Relaxed structures from a DFT study of HF adsorbed on chlorinated monoclinic HfO2(-111), with 2.3 terminal Cl and 6.9 bridging Cl per nm²

They can include metastable forms and reference structures, such as a clean host or a free molecule. Learned potentials proposed many of the starting structures, and made any amorphous part.

A slab (Cl24FHHf36O60), relaxed in r2SCAN+rVV10 with the first 42 atoms held:
122
Lattice="11.8704 0 0 -4.9449 11.0328 0 0 0 28" pbc="T T F"
Cl 4.511 2.11 5
Cl -1.092 5.788 5.001
Cl 5.171 9.465 5
Cl -0.351 2.509 5.469
Cl 5.913 6.187 5.468
Cl 0.31 9.863 5.469
Cl 7.944 3.608 5.684
Cl 2.34 7.286 5.684
Cl -3.265 10.963 5.684
Cl 7.888 0.628 5.99
Cl 2.283 4.305 5.99
Cl -3.322 7.982 5.99
O 10.39 0.469 7.192
Hf 9.594 2.335 7.177
O 4.785 4.146 7.191
Hf 3.989 6.012 7.177
O -0.821 7.824 7.192
Hf -1.616 9.69 7.177
Hf 3.752 2.41 7.281
Hf -1.853 6.087 7.281
Hf 4.412 9.765 7.281
O 4.139 0.48 7.472
O -1.466 4.158 7.473
O 4.799 7.835 7.473
Hf 6.124 0.074 7.667
Hf 0.519 3.752 7.667
Hf 6.784 7.429 7.666
O 1.78 2.051 7.759
O 8.045 5.729 7.76
O 2.44 9.406 7.759
Hf 0.452 0.42 7.875
Hf 6.717 4.098 7.874
Hf 1.112 7.775 7.874
O 5.896 2.092 8.122
O 0.29 5.77 8.122
O 6.556 9.447 8.122
O -0.585 2.196 8.509
O 5.681 5.873 8.509
O 0.076 9.551 8.509
O 8.383 2.891 8.671
O 2.777 6.569 8.671
O -2.828 10.246 8.671
O 3.762 2.921 9.39
O -1.846 6.6 9.387
O 4.42 10.275 9.386
O 6.624 0.19 9.747
O 1.021 3.868 9.746
O 7.282 7.545 9.747
O 0.229 0.29 9.985
O 6.493 3.966 9.985
O 0.89 7.645 9.986
Hf 5.443 2.029 10.279
Hf -0.169 5.713 10.284
Hf 6.1 9.386 10.282
O 4.193 0.41 10.448
O -1.411 4.087 10.447
O 4.85 7.763 10.45
Hf -0.273 2.314 10.624
Hf 5.991 5.992 10.623
Hf 0.385 9.673 10.63
Hf 8.529 3.482 10.664
Hf 2.922 7.154 10.669
Hf -2.683 10.834 10.668
O 9.673 1.692 10.829
O 4.066 5.364 10.835
O -1.537 9.048 10.828
Hf 8.431 0.06 10.978
Hf 2.817 3.737 10.977
Hf -2.781 7.42 10.981
O 1.755 1.821 11.295
O 8.019 5.501 11.292
O 2.411 9.174 11.3
O 7.241 1.911 11.508
O 1.631 5.583 11.517
O -3.969 9.267 11.509
O 4.494 2.83 11.889
O -1.109 6.523 11.882
O 5.156 10.194 11.879
O -0.117 2.91 12.642
O 6.135 6.579 12.643
O 8.853 3.593 12.744
O 0.529 10.265 12.654
O 3.24 7.255 12.753
O -2.358 10.951 12.753
O 7.979 0.004 13.138
O 2.379 3.675 13.144
O -3.237 7.358 13.144
Hf 1.547 1.673 13.416
Hf 7.816 5.36 13.411
Hf 2.2 9.036 13.417
O 0.202 0.061 13.492
O 6.475 3.744 13.484
O 0.869 7.413 13.51
Hf 7.742 2.026 13.555
Hf 2.125 5.699 13.569
Hf -3.479 9.381 13.572
O 9.724 1.625 13.802
O 4.107 5.29 13.841
O -1.492 8.979 13.801
Hf 4.508 3.359 13.959
Hf -1.105 7.051 13.994
Hf 5.157 10.725 13.987
Hf -1.35 3.446 14.136
O -2.137 5.309 14.113
Hf 4.908 7.122 14.139
O 4.117 8.985 14.108
O 3.452 1.633 14.167
Hf -0.698 10.798 14.168
Cl 6.006 1.48 15.228
Cl 0.386 5.141 15.267
Cl 6.629 8.813 15.251
Cl 0.314 2.165 15.607
Cl 6.584 5.843 15.604
Cl 0.978 9.535 15.614
Cl 8.592 3.263 15.802
Cl 2.98 6.945 15.814
Cl -2.684 10.575 15.774
Cl 3.813 3.692 16.323
Cl -1.812 7.343 16.287
Cl 4.445 11.023 16.279
H 4.037 1.862 17.271
F 4.245 0.974 17.507

A slab (Cl24FHHf36O60), relaxed in r2SCAN+rVV10 with the first 42 atoms held:
122
Lattice="11.8704 0 0 -4.9449 11.0328 0 0 0 28" pbc="T T F"
Cl 4.511 2.11 5
Cl -1.092 5.788 5.001
Cl 5.171 9.465 5
Cl -0.351 2.509 5.469
Cl 5.913 6.187 5.468
Cl 0.31 9.863 5.469
Cl 7.944 3.608 5.684
Cl 2.34 7.286 5.684
Cl -3.265 10.963 5.684
Cl 7.888 0.628 5.99
Cl 2.283 4.305 5.99
Cl -3.322 7.982 5.99
O 10.39 0.469 7.192
Hf 9.594 2.335 7.177
O 4.785 4.146 7.191
Hf 3.989 6.012 7.177
O -0.821 7.824 7.192
Hf -1.616 9.69 7.177
Hf 3.752 2.41 7.281
Hf -1.853 6.087 7.281
Hf 4.412 9.765 7.281
O 4.139 0.48 7.472
O -1.466 4.158 7.473
O 4.799 7.835 7.473
Hf 6.124 0.074 7.667
Hf 0.519 3.752 7.667
Hf 6.784 7.429 7.666
O 1.78 2.051 7.759
O 8.045 5.729 7.76
O 2.44 9.406 7.759
Hf 0.452 0.42 7.875
Hf 6.717 4.098 7.874
Hf 1.112 7.775 7.874
O 5.896 2.092 8.122
O 0.29 5.77 8.122
O 6.556 9.447 8.122
O -0.585 2.196 8.509
O 5.681 5.873 8.509
O 0.076 9.551 8.509
O 8.383 2.891 8.671
O 2.777 6.569 8.671
O -2.828 10.246 8.671
O 3.761 2.921 9.389
O -1.846 6.6 9.388
O 4.42 10.276 9.389
O 6.624 0.19 9.748
O 1.019 3.867 9.747
O 7.284 7.546 9.748
O 0.23 0.289 9.986
O 6.494 3.966 9.986
O 0.89 7.645 9.985
Hf 5.44 2.031 10.284
Hf -0.168 5.71 10.283
Hf 6.098 9.388 10.284
O 4.851 7.764 10.45
O 4.192 0.409 10.451
O -1.414 4.087 10.451
Hf -0.273 2.315 10.622
Hf 5.992 5.993 10.623
Hf 0.388 9.67 10.623
Hf 8.527 3.476 10.666
Hf 2.923 7.155 10.668
Hf -2.682 10.832 10.667
O 9.672 1.691 10.827
O 4.067 5.368 10.832
O -1.538 9.047 10.828
Hf 8.431 0.061 10.983
Hf 2.824 3.738 10.98
Hf -2.781 7.418 10.981
O 1.755 1.82 11.295
O 8.018 5.498 11.293
O 2.415 9.174 11.297
O 7.239 1.906 11.517
O 1.632 5.585 11.514
O -3.971 9.265 11.517
O 4.497 2.84 11.886
O -1.11 6.521 11.882
O 5.157 10.197 11.885
O -0.12 2.906 12.641
O 6.137 6.584 12.644
O 0.536 10.261 12.643
O 8.844 3.584 12.75
O 3.241 7.261 12.752
O -2.365 10.945 12.752
O 2.374 3.68 13.145
O -3.236 7.356 13.145
O 3.03 11.031 13.147
Hf 1.547 1.678 13.412
Hf 7.814 5.354 13.408
Hf 2.207 9.032 13.412
O 0.208 0.06 13.507
O 6.473 3.733 13.504
O 0.865 7.414 13.503
Hf 7.733 2.019 13.572
Hf 2.125 5.701 13.566
Hf -3.481 9.378 13.573
O 9.719 1.621 13.801
O 4.11 5.301 13.825
O -1.496 8.979 13.807
Hf 4.502 3.37 13.989
Hf -1.107 7.048 13.99
Hf 5.16 10.722 13.997
O 3.459 1.633 14.128
Hf -1.354 3.442 14.134
O -2.141 5.306 14.111
Hf 4.918 7.12 14.147
O 4.124 8.98 14.115
Hf -0.696 10.8 14.137
Cl 5.985 1.468 15.265
Cl 0.379 5.138 15.259
Cl 6.646 8.826 15.269
Cl 0.311 2.163 15.607
Cl 6.604 5.846 15.594
Cl 0.969 9.524 15.605
Cl 8.595 3.254 15.81
Cl 2.951 6.942 15.799
Cl -2.618 10.61 15.813
Cl 3.81 3.678 16.306
Cl -1.813 7.339 16.287
Cl 4.426 11.023 16.28
F 5.245 7.455 17.892
H 4.648 6.761 18.023

A slab (Cl24FHHf36O60), relaxed in r2SCAN+rVV10 with the first 42 atoms held:
122
Lattice="11.8704 0 0 -4.9449 11.0328 0 0 0 28" pbc="T T F"
Cl 4.511 2.11 5
Cl -1.092 5.788 5.001
Cl 5.171 9.465 5
Cl -0.351 2.509 5.469
Cl 5.913 6.187 5.468
Cl 0.31 9.863 5.469
Cl 7.944 3.608 5.684
Cl 2.34 7.286 5.684
Cl -3.265 10.963 5.684
Cl 7.888 0.628 5.99
Cl 2.283 4.305 5.99
Cl -3.322 7.982 5.99
O 10.39 0.469 7.192
Hf 9.594 2.335 7.177
O 4.785 4.146 7.191
Hf 3.989 6.012 7.177
O -0.821 7.824 7.192
Hf -1.616 9.69 7.177
Hf 3.752 2.41 7.281
Hf -1.853 6.087 7.281
Hf 4.412 9.765 7.281
O 4.139 0.48 7.472
O -1.466 4.158 7.473
O 4.799 7.835 7.473
Hf 6.124 0.074 7.667
Hf 0.519 3.752 7.667
Hf 6.784 7.429 7.666
O 1.78 2.051 7.759
O 8.045 5.729 7.76
O 2.44 9.406 7.759
Hf 0.452 0.42 7.875
Hf 6.717 4.098 7.874
Hf 1.112 7.775 7.874
O 5.896 2.092 8.122
O 0.29 5.77 8.122
O 6.556 9.447 8.122
O -0.585 2.196 8.509
O 5.681 5.873 8.509
O 0.076 9.551 8.509
O 8.383 2.891 8.671
O 2.777 6.569 8.671
O -2.828 10.246 8.671
O 3.761 2.922 9.394
O -1.838 6.592 9.39
O 4.416 10.29 9.373
O 7.279 7.538 9.739
O 6.625 0.2 9.751
O 1.023 3.868 9.752
O 0.226 0.299 9.981
O 6.498 3.973 9.984
O 0.886 7.64 9.99
Hf 5.444 2.039 10.282
Hf -0.156 5.707 10.287
Hf 6.089 9.39 10.268
O 4.205 0.41 10.432
O 4.845 7.762 10.439
O -1.407 4.089 10.454
Hf -0.265 2.314 10.64
Hf 5.987 5.994 10.621
Hf 0.376 9.679 10.647
Hf 8.535 3.485 10.665
Hf 2.919 7.153 10.667
Hf -2.676 10.855 10.65
O 9.675 1.698 10.839
O 4.066 5.368 10.832
O -1.535 9.036 10.843
Hf 8.424 0.072 10.965
Hf 2.824 3.729 10.995
Hf -2.787 7.419 10.96
O 1.764 1.821 11.305
O 8.021 5.506 11.293
O 2.396 9.187 11.283
O 7.245 1.931 11.519
O 1.635 5.577 11.529
O -3.974 9.267 11.46
O 4.506 2.839 11.89
O -1.101 6.521 11.9
O 5.116 10.168 11.857
O 6.16 6.608 12.644
O -0.108 2.929 12.653
O 0.468 10.21 12.719
O -2.294 10.908 12.681
O 8.863 3.626 12.759
O 3.235 7.263 12.752
O 7.973 0.013 13.13
O -3.195 7.393 13.119
O 2.387 3.659 13.169
O 0.144 0.094 13.31
Hf 1.567 1.625 13.443
Hf 7.821 5.38 13.409
Hf 2.216 9.041 13.397
O 6.487 3.763 13.516
O 0.857 7.408 13.525
Hf -3.509 9.44 13.489
Hf 7.737 2.042 13.571
Hf 2.137 5.689 13.578
O 9.714 1.644 13.797
O 4.129 5.3 13.794
Hf 4.509 3.362 13.991
Hf -1.112 7.066 13.973
Hf 5.153 10.742 13.952
O 3.49 1.607 14.148
Hf -1.345 3.46 14.136
Hf 4.918 7.126 14.14
O -1.596 8.991 14.132
O 4.146 8.983 14.107
O -2.154 5.349 14.194
Hf -0.728 10.772 14.281
F -2.962 10.885 14.965
Cl 6.014 1.478 15.27
Cl 0.388 5.125 15.265
Cl 6.709 8.908 15.256
Cl 0.295 2.122 15.601
Cl 6.617 5.904 15.609
Cl 1.207 9.529 15.584
Cl 8.601 3.259 15.819
Cl 3.026 6.889 15.826
Cl 3.815 3.662 16.293
Cl 4.46 11.03 16.26
Cl -1.61 7.35 16.467
H -1.415 9.221 16.885
Cl -1.25 10.566 17.081
